Relaxed structures from a DFT study of these cases:
- a 2-atom Ni cluster on Co(0001)
- a single Ni adatom on Co(0001)
- a 3-atom Ni cluster on Co(0001)
- a 4-atom Ni cluster on Co(0001)
- a 5-atom Ni cluster on Co(0001)
- a 6-atom Ni cluster on Co(0001)

They can include metastable forms and reference structures, such as a clean host or a free molecule. Learned potentials proposed many of the starting structures, and made any amorphous part.

A slab (Co64Ni5, net moment 121.4 μB), relaxed in r2SCAN+rVV10 with the first 32 atoms held:
69
Lattice="9.8556 0 0 4.9278 8.5352 0 0 0 24.5" pbc="T T F"
Co 0 0 2
Co 2.464 0 2
Co 4.928 0 2
Co 7.392 0 2
Co 1.232 2.134 2
Co 3.695 2.134 2
Co 6.16 2.134 2
Co 8.623 2.134 2
Co 2.464 4.268 2
Co 4.928 4.268 2
Co 7.392 4.268 2
Co 9.855 4.268 2
Co 3.695 6.402 2
Co 6.16 6.402 2
Co 8.623 6.402 2
Co 11.087 6.402 2
Co 2.464 1.422 4.003
Co 4.928 1.422 4.003
Co 7.392 1.422 4.003
Co 9.855 1.422 4.003
Co 3.695 3.556 4.003
Co 6.16 3.556 4.003
Co 8.623 3.556 4.003
Co 11.087 3.556 4.003
Co 4.928 5.691 4.003
Co 7.392 5.691 4.003
Co 9.855 5.691 4.003
Co 12.32 5.691 4.003
Co 6.16 7.824 4.003
Co 8.623 7.824 4.003
Co 11.087 7.824 4.003
Co 13.552 7.824 4.003
Co 2.461 0.002 6.064
Co 4.928 0.006 6.071
Co 7.395 0.002 6.064
Co 1.24 2.14 6.059
Co 3.707 2.137 6.071
Co 6.149 2.137 6.07
Co 8.617 2.14 6.059
Co 2.465 4.266 6.081
Co 4.928 4.267 6.086
Co 7.391 4.266 6.081
Co 9.856 4.269 6.07
Co 3.695 6.391 6.066
Co 6.161 6.391 6.065
Co 8.621 6.401 6.069
Co 11.09 6.401 6.069
Co 4.928 8.528 6.051
Co 2.503 1.447 8.008
Co 4.928 1.407 8.03
Co 7.354 1.447 8.008
Co 9.856 1.418 7.96
Co 3.687 3.561 8.018
Co 6.17 3.561 8.018
Co 8.638 3.581 8.048
Co 11.074 3.581 8.048
Co 4.928 5.686 8.006
Co 7.404 5.696 8.017
Co 9.856 5.697 7.996
Co 12.308 5.695 8.017
Co 6.158 7.786 8.011
Co 8.642 7.817 8.017
Co 11.07 7.817 8.017
Co 13.553 7.786 8.011
Ni 2.403 0.041 9.869
Ni 7.453 0.042 9.869
Ni 8.648 2.1 9.892
Ni 11.064 2.1 9.892
Ni 4.928 8.53 9.921

A slab (Co64Ni5, net moment 121.4 μB), relaxed in r2SCAN+rVV10 with the first 32 atoms held:
69
Lattice="9.8556 0 0 4.9278 8.5352 0 0 0 24.5" pbc="T T F"
Co 0 0 2
Co 2.464 0 2
Co 4.928 0 2
Co 7.392 0 2
Co 1.232 2.134 2
Co 3.695 2.134 2
Co 6.16 2.134 2
Co 8.623 2.134 2
Co 2.464 4.268 2
Co 4.928 4.268 2
Co 7.392 4.268 2
Co 9.855 4.268 2
Co 3.695 6.402 2
Co 6.16 6.402 2
Co 8.623 6.402 2
Co 11.087 6.402 2
Co 2.464 1.422 4.003
Co 4.928 1.422 4.003
Co 7.392 1.422 4.003
Co 9.855 1.422 4.003
Co 3.695 3.556 4.003
Co 6.16 3.556 4.003
Co 8.623 3.556 4.003
Co 11.087 3.556 4.003
Co 4.928 5.691 4.003
Co 7.392 5.691 4.003
Co 9.855 5.691 4.003
Co 12.32 5.691 4.003
Co 6.16 7.824 4.003
Co 8.623 7.824 4.003
Co 11.087 7.824 4.003
Co 13.552 7.824 4.003
Co 4.915 0.008 6.037
Co 6.147 2.142 6.037
Co 12.332 8.529 6.027
Co 0.005 0.004 6.086
Co 2.461 0.002 6.076
Co 1.236 2.137 6.082
Co 3.681 2.144 6.066
Co 8.654 2.147 6.051
Co 2.464 4.264 6.082
Co 4.926 4.271 6.076
Co 7.397 4.262 6.078
Co 9.847 4.273 6.1
Co 3.695 6.397 6.086
Co 6.166 6.399 6.069
Co 8.632 6.401 6.078
Co 11.092 6.37 6.051
Co 7.414 1.445 7.892
Co 11.08 7.795 7.893
Co 2.468 1.415 8.016
Co 4.91 1.434 8.003
Co 8.625 3.547 8.047
Co 3.705 3.558 8.016
Co 6.156 3.564 8.031
Co 11.094 3.554 8.014
Co 4.934 5.69 8.012
Co 7.402 5.685 7.995
Co 9.865 5.695 8.047
Co 6.164 7.82 8.012
Co 8.615 7.825 8.031
Co 9.88 1.419 8.075
Co 12.336 5.672 8.076
Co 13.595 7.8 8.07
Ni 8.335 0.805 9.896
Ni 6.321 1.964 9.882
Ni 12.095 7.319 9.896
Ni 10.084 8.484 9.882
Ni 6.758 0.367 11.555

A slab (Co64Ni6, net moment 116.9 μB), relaxed in RPBE with the first 32 atoms held:
70
Lattice="10.0624 0 0 5.0312 8.7143 0 0 0 25.014" pbc="T T F"
Co 0 0 2.042
Co 2.516 0 2.042
Co 5.031 0 2.042
Co 7.547 0 2.042
Co 1.258 2.179 2.042
Co 3.773 2.179 2.042
Co 6.289 2.179 2.042
Co 8.804 2.179 2.042
Co 2.516 4.357 2.042
Co 5.031 4.357 2.042
Co 7.547 4.357 2.042
Co 10.062 4.357 2.042
Co 3.773 6.536 2.042
Co 6.289 6.536 2.042
Co 8.804 6.536 2.042
Co 11.32 6.536 2.042
Co 2.516 1.452 4.087
Co 5.031 1.452 4.087
Co 7.547 1.452 4.087
Co 10.062 1.452 4.087
Co 3.773 3.631 4.087
Co 6.289 3.631 4.087
Co 8.804 3.631 4.087
Co 11.32 3.631 4.087
Co 5.031 5.81 4.087
Co 7.547 5.81 4.087
Co 10.062 5.81 4.087
Co 12.578 5.81 4.087
Co 6.289 7.988 4.087
Co 8.804 7.988 4.087
Co 11.32 7.988 4.087
Co 13.836 7.988 4.087
Co 0.005 0.003 6.168
Co 5.029 0.003 6.168
Co 7.548 0.007 6.167
Co 3.777 2.181 6.16
Co 6.297 2.18 6.169
Co 8.8 2.18 6.169
Co 11.32 2.181 6.16
Co 2.517 4.354 6.168
Co 5.036 4.363 6.169
Co 7.548 4.358 6.175
Co 10.06 4.363 6.168
Co 3.781 6.533 6.167
Co 6.288 6.531 6.169
Co 8.809 6.531 6.169
Co 11.316 6.533 6.167
Co 7.548 8.713 6.16
Co 6.291 3.632 8.137
Co 8.805 3.632 8.137
Co 7.548 5.81 8.137
Co 7.548 1.435 8.166
Co 2.517 1.453 8.158
Co 5.072 1.484 8.17
Co 10.024 1.484 8.17
Co 3.821 3.65 8.17
Co 11.275 3.65 8.17
Co 5.017 5.819 8.166
Co 10.08 5.819 8.166
Co 12.579 5.837 8.158
Co 6.297 7.94 8.17
Co 8.799 7.94 8.17
Co 11.345 7.976 8.158
Co 13.814 7.975 8.158
Ni 0.067 0.039 10.04
Ni 4.967 0.039 10.04
Ni 2.517 4.282 10.04
Ni 2.517 0.022 10.102
Ni 1.277 2.169 10.101
Ni 3.756 2.169 10.102

A slab (Co64Ni6, net moment 116.7 μB), relaxed in RPBE with the first 32 atoms held:
70
Lattice="10.0624 0 0 5.0312 8.7143 0 0 0 25.014" pbc="T T F"
Co 0 0 2.042
Co 2.516 0 2.042
Co 5.031 0 2.042
Co 7.547 0 2.042
Co 1.258 2.179 2.042
Co 3.773 2.179 2.042
Co 6.289 2.179 2.042
Co 8.804 2.179 2.042
Co 2.516 4.357 2.042
Co 5.031 4.357 2.042
Co 7.547 4.357 2.042
Co 10.062 4.357 2.042
Co 3.773 6.536 2.042
Co 6.289 6.536 2.042
Co 8.804 6.536 2.042
Co 11.32 6.536 2.042
Co 2.516 1.452 4.087
Co 5.031 1.452 4.087
Co 7.547 1.452 4.087
Co 10.062 1.452 4.087
Co 3.773 3.631 4.087
Co 6.289 3.631 4.087
Co 8.804 3.631 4.087
Co 11.32 3.631 4.087
Co 5.031 5.81 4.087
Co 7.547 5.81 4.087
Co 10.062 5.81 4.087
Co 12.578 5.81 4.087
Co 6.289 7.988 4.087
Co 8.804 7.988 4.087
Co 11.32 7.988 4.087
Co 13.836 7.988 4.087
Co 10.045 8.704 6.104
Co 0.004 0.006 6.162
Co 2.513 0.01 6.181
Co 7.554 0.014 6.156
Co 1.265 2.187 6.162
Co 3.752 2.199 6.153
Co 6.304 2.178 6.157
Co 8.789 2.17 6.19
Co 2.531 4.366 6.195
Co 5.033 4.357 6.177
Co 7.554 4.358 6.163
Co 10.073 4.359 6.162
Co 3.775 6.537 6.177
Co 6.296 6.54 6.182
Co 8.812 6.528 6.18
Co 11.328 6.508 6.152
Co 4.988 1.453 8.049
Co 11.3 7.951 8.048
Co 10.1 1.493 8.143
Co 8.858 3.645 8.144
Co 11.348 3.647 8.141
Co 2.514 1.455 8.179
Co 3.801 3.638 8.223
Co 6.294 3.661 8.17
Co 5.031 5.809 8.153
Co 7.55 5.799 8.166
Co 10.066 5.809 8.176
Co 12.598 5.83 8.223
Co 6.281 7.997 8.166
Co 8.763 7.964 8.174
Co 13.865 7.978 8.169
Co 7.495 1.421 8.31
Ni 5.156 0.071 9.96
Ni 8.984 0.794 10.096
Ni 5.314 2.536 10.071
Ni 7.694 3.02 10.096
Ni 12.402 7.692 10.069
Ni 6.928 1.093 11.228

A slab (Co64Ni6, net moment 116.3 μB), relaxed in RPBE with the first 32 atoms held:
70
Lattice="10.0624 0 0 5.0312 8.7143 0 0 0 25.014" pbc="T T F"
Co 0 0 2.042
Co 2.516 0 2.042
Co 5.031 0 2.042
Co 7.547 0 2.042
Co 1.258 2.179 2.042
Co 3.773 2.179 2.042
Co 6.289 2.179 2.042
Co 8.804 2.179 2.042
Co 2.516 4.357 2.042
Co 5.031 4.357 2.042
Co 7.547 4.357 2.042
Co 10.062 4.357 2.042
Co 3.773 6.536 2.042
Co 6.289 6.536 2.042
Co 8.804 6.536 2.042
Co 11.32 6.536 2.042
Co 2.516 1.452 4.087
Co 5.031 1.452 4.087
Co 7.547 1.452 4.087
Co 10.062 1.452 4.087
Co 3.773 3.631 4.087
Co 6.289 3.631 4.087
Co 8.804 3.631 4.087
Co 11.32 3.631 4.087
Co 5.031 5.81 4.087
Co 7.547 5.81 4.087
Co 10.062 5.81 4.087
Co 12.578 5.81 4.087
Co 6.289 7.988 4.087
Co 8.804 7.988 4.087
Co 11.32 7.988 4.087
Co 13.836 7.988 4.087
Co 10.051 4.357 6.149
Co 3.774 6.52 6.149
Co 5.032 8.707 6.147
Co 2.518 0.003 6.16
Co 5.024 0.008 6.179
Co 7.542 0.013 6.158
Co 1.263 2.185 6.152
Co 3.788 2.187 6.165
Co 6.287 2.179 6.18
Co 8.802 2.181 6.179
Co 2.525 4.357 6.164
Co 5.036 4.354 6.189
Co 7.553 4.35 6.188
Co 6.291 6.519 6.156
Co 8.799 6.547 6.176
Co 11.322 6.54 6.165
Co 10.079 1.446 8.139
Co 2.565 1.48 8.139
Co 11.317 3.696 8.131
Co 5.028 5.823 8.148
Co 7.559 5.802 8.15
Co 10.052 5.822 8.128
Co 12.563 5.814 8.144
Co 6.305 7.929 8.134
Co 13.808 7.925 8.111
Co 5.035 1.439 8.169
Co 7.513 1.492 8.201
Co 3.761 3.633 8.159
Co 6.294 3.635 8.154
Co 8.82 3.64 8.211
Co 8.805 7.995 8.21
Co 11.286 7.982 8.171
Ni 11.368 2.298 10.011
Ni 4.983 8.554 10.015
Ni 12.616 8.699 10.039
Ni 2.316 0.129 10.108
Ni 8.935 2.035 10.145
Ni 10.523 1.151 11.839

A slab (Co64Ni6, net moment 122 μB), relaxed in r2SCAN+rVV10 with the first 32 atoms held:
70
Lattice="9.8556 0 0 4.9278 8.5352 0 0 0 24.5" pbc="T T F"
Co 0 0 2
Co 2.464 0 2
Co 4.928 0 2
Co 7.392 0 2
Co 1.232 2.134 2
Co 3.695 2.134 2
Co 6.16 2.134 2
Co 8.623 2.134 2
Co 2.464 4.268 2
Co 4.928 4.268 2
Co 7.392 4.268 2
Co 9.855 4.268 2
Co 3.695 6.402 2
Co 6.16 6.402 2
Co 8.623 6.402 2
Co 11.087 6.402 2
Co 2.464 1.422 4.003
Co 4.928 1.422 4.003
Co 7.392 1.422 4.003
Co 9.855 1.422 4.003
Co 3.695 3.556 4.003
Co 6.16 3.556 4.003
Co 8.623 3.556 4.003
Co 11.087 3.556 4.003
Co 4.928 5.691 4.003
Co 7.392 5.691 4.003
Co 9.855 5.691 4.003
Co 12.32 5.691 4.003
Co 6.16 7.824 4.003
Co 8.623 7.824 4.003
Co 11.087 7.824 4.003
Co 13.552 7.824 4.003
Co 0.002 0.001 6.067
Co 4.927 0.001 6.067
Co 7.392 0.006 6.072
Co 3.704 2.139 6.054
Co 6.169 2.136 6.072
Co 8.616 2.136 6.072
Co 11.081 2.138 6.054
Co 2.464 4.266 6.067
Co 4.934 4.274 6.072
Co 7.392 4.268 6.081
Co 9.85 4.274 6.072
Co 3.701 6.399 6.072
Co 6.158 6.393 6.072
Co 8.627 6.394 6.072
Co 11.083 6.399 6.072
Co 7.392 8.527 6.055
Co 2.464 1.423 7.965
Co 4.96 1.443 8.018
Co 7.392 1.402 8.035
Co 9.825 1.443 8.018
Co 3.729 3.574 8.018
Co 6.162 3.558 8.006
Co 8.623 3.558 8.006
Co 11.055 3.574 8.018
Co 4.91 5.701 8.035
Co 7.392 5.689 8.006
Co 9.874 5.701 8.035
Co 12.32 5.715 8.02
Co 6.162 7.787 8.018
Co 8.623 7.787 8.018
Co 11.109 7.812 8.02
Co 13.531 7.812 8.02
Ni 0.063 0.037 9.871
Ni 2.464 0.02 9.923
Ni 4.865 0.037 9.871
Ni 1.249 2.124 9.923
Ni 3.679 2.124 9.923
Ni 2.464 4.195 9.871

A slab (Co64Ni6, net moment 122.2 μB), relaxed in r2SCAN+rVV10 with the first 32 atoms held:
70
Lattice="9.8556 0 0 4.9278 8.5352 0 0 0 24.5" pbc="T T F"
Co 0 0 2
Co 2.464 0 2
Co 4.928 0 2
Co 7.392 0 2
Co 1.232 2.134 2
Co 3.695 2.134 2
Co 6.16 2.134 2
Co 8.623 2.134 2
Co 2.464 4.268 2
Co 4.928 4.268 2
Co 7.392 4.268 2
Co 9.855 4.268 2
Co 3.695 6.402 2
Co 6.16 6.402 2
Co 8.623 6.402 2
Co 11.087 6.402 2
Co 2.464 1.422 4.003
Co 4.928 1.422 4.003
Co 7.392 1.422 4.003
Co 9.855 1.422 4.003
Co 3.695 3.556 4.003
Co 6.16 3.556 4.003
Co 8.623 3.556 4.003
Co 11.087 3.556 4.003
Co 4.928 5.691 4.003
Co 7.392 5.691 4.003
Co 9.855 5.691 4.003
Co 12.32 5.691 4.003
Co 6.16 7.824 4.003
Co 8.623 7.824 4.003
Co 11.087 7.824 4.003
Co 13.552 7.824 4.003
Co 7.382 0.009 6.047
Co 4.929 8.528 6.04
Co 2.471 0.001 6.053
Co 4.92 0.006 6.085
Co 1.236 2.137 6.051
Co 3.709 2.144 6.066
Co 6.153 2.135 6.076
Co 8.619 2.137 6.078
Co 2.47 4.27 6.072
Co 4.933 4.266 6.096
Co 7.399 4.262 6.093
Co 9.842 4.271 6.06
Co 3.696 6.384 6.055
Co 6.162 6.381 6.057
Co 8.619 6.41 6.083
Co 11.088 6.402 6.072
Co 2.508 1.446 7.982
Co 4.931 1.415 8.028
Co 7.36 1.447 8.027
Co 9.869 1.406 7.975
Co 3.685 3.561 8.03
Co 6.168 3.563 8.023
Co 11.083 3.604 7.994
Co 4.929 5.703 8.025
Co 7.404 5.683 8.018
Co 9.849 5.698 7.997
Co 12.308 5.698 8.022
Co 6.182 7.781 7.968
Co 11.058 7.821 8.025
Co 13.523 7.782 7.954
Co 8.646 3.555 8.095
Co 8.627 7.831 8.073
Ni 11.118 2.242 9.849
Ni 4.884 8.309 9.841
Ni 2.266 0.135 9.932
Ni 12.37 8.526 9.876
Ni 8.693 2.008 9.958
Ni 10.21 1.11 11.6
